Relaxed structures: Pm-3m LuMg(110) on Pnma NdGaO3(100)

2 cells of LuMg(110) on 1 of NdGaO3(100), with [1-10] along [001]; the film is strained by +3.9% and +3.4% in the plane and −1.7% along its normal. The learned potential PET-MAD placed the film on the substrate, for up to three pairs of terminations. DFT then relaxed up to 6 Å on each side of the interface, with the rest of the substrate held and the rest of the film rigid, and the same atoms of each slab alone.

The interface (14 Ga, 10 Lu, 10 Mg, 14 Nd and 42 O atoms), relaxed in r2SCAN+rVV10:
90
Lattice="5.4229 0 0 0 7.7085 0 0 0 44.8" pbc="T T F"
O 3.695 0.085 7.147
O 3.692 3.769 7.148
Nd 2.808 5.783 7.935
O 0.37 1.927 7.978
O 5.293 5.778 8.103
Ga 5.269 0.076 8.194
Nd 2.745 1.929 8.243
Ga 5.268 3.779 8.193
O 1.51 4.078 9.261
O 1.508 7.485 9.258
O 4.273 0.235 9.82
O 4.271 3.616 9.819
Nd 0.085 5.78 10.659
O 2.347 1.927 10.838
Ga 2.688 0.025 10.908
Ga 2.687 3.83 10.909
O 3.027 5.781 10.904
Nd 5.381 1.927 11.147
O 1.156 4.146 12.11
O 1.156 7.415 12.109
O 3.857 0.33 12.542
O 3.857 3.524 12.542
Nd 2.655 5.781 13.458
O 0.434 1.927 13.607
Ga 0 0 13.702
Ga 0 3.854 13.702
O 4.989 5.781 13.796
Nd 2.768 1.927 13.946
O 1.566 4.184 14.862
O 1.566 7.379 14.862
O 4.277 0.33 15.293
O 4.277 3.524 15.293
Nd 0.056 5.781 16.209
O 2.278 1.927 16.358
Ga 2.712 0 16.453
Ga 2.712 3.854 16.453
O 3.145 5.781 16.548
Nd 5.367 1.927 16.697
O 1.146 4.184 17.613
O 1.146 7.379 17.613
O 3.857 0.33 18.044
O 3.857 3.524 18.044
Nd 2.655 5.781 18.961
O 0.434 1.927 19.11
Ga 0 0 19.204
Ga 0 3.854 19.204
O 4.989 5.781 19.299
Nd 2.768 1.927 19.448
O 1.566 4.184 20.364
O 1.566 7.379 20.364
O 4.284 0.353 20.799
O 4.284 3.501 20.798
Nd 0.062 5.781 21.773
Ga 2.718 3.884 21.912
Ga 2.717 7.68 21.912
O 2.315 1.928 21.956
O 3.159 5.782 22.033
Nd 5.352 1.927 22.303
O 1.226 4.125 23.11
O 1.223 7.437 23.107
O 3.874 0.25 23.533
O 3.878 3.605 23.529
Nd 2.38 5.784 24.395
Nd 2.55 1.931 24.579
O 0.266 1.927 24.782
O 5.374 5.782 24.888
Ga 4.933 3.868 25.156
Ga 4.933 7.698 25.157
O 1.487 3.955 26.175
O 1.489 7.609 26.175
Lu 0.43 1.927 27.09
Lu 0.526 5.783 27.136
Mg 3.143 0.023 27.432
Mg 3.142 3.833 27.432
Mg 0.647 0.014 29.887
Mg 0.647 3.843 29.887
Lu 3.364 1.928 29.982
Lu 3.369 5.783 29.982
Mg 3.335 0.001 32.54
Lu 0.623 1.929 32.54
Mg 3.335 3.856 32.54
Lu 0.623 5.783 32.54
Mg 0.625 0.001 35.04
Mg 0.625 3.855 35.04
Lu 3.333 1.926 35.138
Lu 3.333 5.781 35.138
Lu 0.621 1.927 37.499
Lu 0.621 5.782 37.499
Mg 3.331 0 37.675
Mg 3.331 3.854 37.675

The strained slab of Pm-3m LuMg(110) alone (10 Lu and 10 Mg atoms), relaxed in r2SCAN+rVV10:
20
Lattice="5.4229 0 0 0 7.7085 0 0 0 24" pbc="T T F"
Mg 3.374 0.004 6.801
Mg 3.374 3.859 6.799
Lu 0.664 1.932 7.023
Lu 0.664 5.785 7.023
Lu 3.378 1.932 9.369
Lu 3.378 5.785 9.369
Mg 0.667 0.005 9.502
Mg 0.667 3.859 9.502
Mg 3.377 0.005 12.005
Lu 0.666 1.932 12.005
Mg 3.377 3.859 12.005
Lu 0.666 5.786 12.005
Mg 0.668 0.005 14.505
Mg 0.668 3.859 14.505
Lu 3.376 1.93 14.603
Lu 3.376 5.784 14.603
Lu 0.664 1.931 16.964
Lu 0.664 5.785 16.964
Mg 3.374 0.003 17.14
Mg 3.374 3.857 17.14

The interface (14 Ga, 10 Lu, 10 Mg, 14 Nd and 42 O atoms), relaxed in r2SCAN+rVV10:
90
Lattice="5.4229 0 0 0 7.7085 0 0 0 44.8" pbc="T T F"
O 1.984 3.812 7.108
O 3.697 0.007 7.188
O 0.142 1.932 8.089
Ga 0.359 3.797 8.104
O 5.233 5.607 8.06
Nd 2.819 5.686 8.15
Ga 5.248 0.01 8.208
Nd 2.759 1.866 8.253
O 1.468 7.464 9.168
O 4.043 3.631 9.604
O 1.304 4.028 9.702
O 4.267 0.162 9.865
Nd 0.033 5.751 10.763
O 2.339 1.871 10.86
Ga 2.711 0.015 11.004
Ga 2.691 3.796 10.986
O 2.999 5.784 10.962
Nd 5.378 1.989 11.069
O 1.136 7.416 12.122
O 1.176 4.145 12.243
O 3.857 0.33 12.58
O 3.857 3.524 12.58
Nd 2.655 5.781 13.496
O 0.434 1.927 13.645
Ga 0 0 13.74
Ga 0 3.854 13.74
O 4.989 5.781 13.834
Nd 2.768 1.927 13.984
O 1.566 4.184 14.9
O 1.566 7.379 14.9
O 4.277 0.33 15.331
O 4.277 3.524 15.331
Nd 0.056 5.781 16.247
O 2.278 1.927 16.396
Ga 2.712 0 16.491
Ga 2.712 3.854 16.491
O 3.145 5.781 16.586
Nd 5.367 1.927 16.735
O 1.146 4.184 17.651
O 1.146 7.379 17.651
O 3.857 0.33 18.082
O 3.857 3.524 18.082
Nd 2.655 5.781 18.998
O 0.434 1.927 19.148
Ga 0 0 19.242
Ga 0 3.854 19.242
O 4.989 5.781 19.337
Nd 2.768 1.927 19.486
O 1.566 4.184 20.402
O 1.566 7.379 20.402
O 4.283 0.352 20.84
O 4.283 3.503 20.839
Nd 0.06 5.781 21.806
Ga 2.715 3.884 21.949
Ga 2.714 7.68 21.949
O 2.313 1.927 21.994
O 3.157 5.782 22.074
Nd 5.352 1.927 22.337
O 1.221 4.124 23.148
O 1.22 7.438 23.148
O 3.875 0.257 23.57
O 3.876 3.599 23.57
Nd 2.374 5.782 24.43
Nd 2.552 1.929 24.617
O 0.272 1.927 24.826
O 5.349 5.782 24.915
Ga 4.935 3.868 25.186
Ga 4.934 7.696 25.186
O 1.498 3.985 26.2
O 1.496 7.58 26.202
Lu 0.41 1.926 27.123
Lu 0.522 5.782 27.165
Mg 3.136 0.025 27.466
Mg 3.136 3.83 27.465
Mg 0.634 0.012 29.922
Mg 0.634 3.843 29.922
Lu 3.349 1.927 30.016
Lu 3.357 5.782 30.019
Mg 3.321 0 32.575
Lu 0.61 1.928 32.575
Mg 3.321 3.855 32.575
Lu 0.61 5.782 32.575
Mg 0.611 0 35.075
Mg 0.611 3.854 35.075
Lu 3.32 1.925 35.173
Lu 3.32 5.78 35.173
Lu 0.608 1.926 37.534
Lu 0.608 5.781 37.534
Mg 3.318 3.853 37.71
Mg 3.318 7.707 37.71
